Relaxed structures: In0.25Ga0.75P/GaAs0.125P0.875 on GaAs(001)

Each layer is strained to the substrate's lattice, and an alloy is one quasirandom cell.

A superlattice of the two layers (As4Ga41In7P44), relaxed in r2SCAN:
96
Lattice="7.9917 0 0 0 7.9917 0 0 0 32.2274" pbc="T T T"
In 7.95 7.99 0.649
Ga 4.045 4.034 0.702
Ga 7.938 3.998 0.662
Ga 4.043 7.951 0.693
P 1.985 4.003 1.893
P 2.089 7.984 1.974
P 6 3.998 2.09
P 5.912 0 2.152
In 2.011 2.019 3.438
Ga 5.986 5.984 3.439
Ga 5.976 2.009 3.46
In 2.002 5.973 3.451
P 4.106 5.982 4.85
P 7.879 5.994 4.841
P 4.086 2.007 4.882
P 7.899 1.996 4.858
Ga 4.046 4.011 6.154
Ga 7.937 4.009 6.155
Ga 4.047 7.973 6.159
Ga 7.94 7.978 6.159
P 2.009 4.085 7.378
P 1.998 7.899 7.403
P 5.994 0.002 7.536
P 5.978 3.994 7.513
In 2.019 2.009 8.82
Ga 5.98 2.014 8.828
Ga 2.016 5.977 8.798
Ga 5.983 5.979 8.818
P 7.985 5.904 10.088
P 7.886 2.089 10.178
P 4.015 5.996 10.164
P 4.109 1.994 10.253
Ga 4.043 4.014 11.515
Ga 7.94 4.018 11.514
Ga 4.056 7.973 11.534
In 7.938 7.968 11.54
P 1.996 3.999 12.728
P 2.105 0 12.824
P 5.987 4.021 12.92
P 5.895 7.975 13.032
In 2.015 2.025 14.287
Ga 5.97 2.032 14.284
In 2.021 5.969 14.29
Ga 5.966 5.966 14.313
P 4.097 2.029 15.725
P 7.886 2.011 15.68
P 4.091 5.966 15.741
P 7.892 5.983 15.676
Ga 4.074 0.005 16.991
Ga 7.948 4.004 17.006
Ga 7.909 7.985 16.961
Ga 4.035 3.993 17.062
P 1.978 4.003 18.3
As 1.984 7.986 18.286
P 6.011 4.003 18.383
P 6.005 7.986 18.366
Ga 1.945 2.041 19.636
Ga 6.043 1.998 19.652
Ga 1.989 5.952 19.67
Ga 6 5.994 19.685
P 0.003 2.004 20.996
As 3.989 2.003 20.984
P 0.004 5.988 20.993
P 3.99 5.987 20.983
Ga 3.995 4.04 22.337
Ga 7.99 3.999 22.308
Ga 3.988 7.946 22.327
Ga 0.006 7.988 22.296
P 1.991 4.003 23.629
P 5.999 4.003 23.62
P 1.989 7.984 23.622
P 6 7.985 23.613
Ga 1.996 1.994 24.925
Ga 5.995 2.001 24.916
Ga 1.989 5.998 24.934
Ga 6.002 5.991 24.925
P 4 1.995 26.223
P 7.988 2.002 26.236
P 4 5.997 26.224
P 7.988 5.991 26.236
Ga 4.036 0 27.533
Ga 3.994 3.996 27.524
Ga 7.954 7.985 27.529
Ga 0.003 4.004 27.551
P 5.98 4.002 28.825
P 2.014 4.005 28.857
As 1.995 7.985 28.904
P 6 7.984 28.871
Ga 6.022 2.021 30.134
Ga 1.972 2.065 30.216
Ga 5.981 5.969 30.171
Ga 2.019 5.929 30.254
P 7.96 2.104 31.477
P 7.962 5.886 31.477
As 4.033 2.006 31.559
P 4.036 5.982 31.563
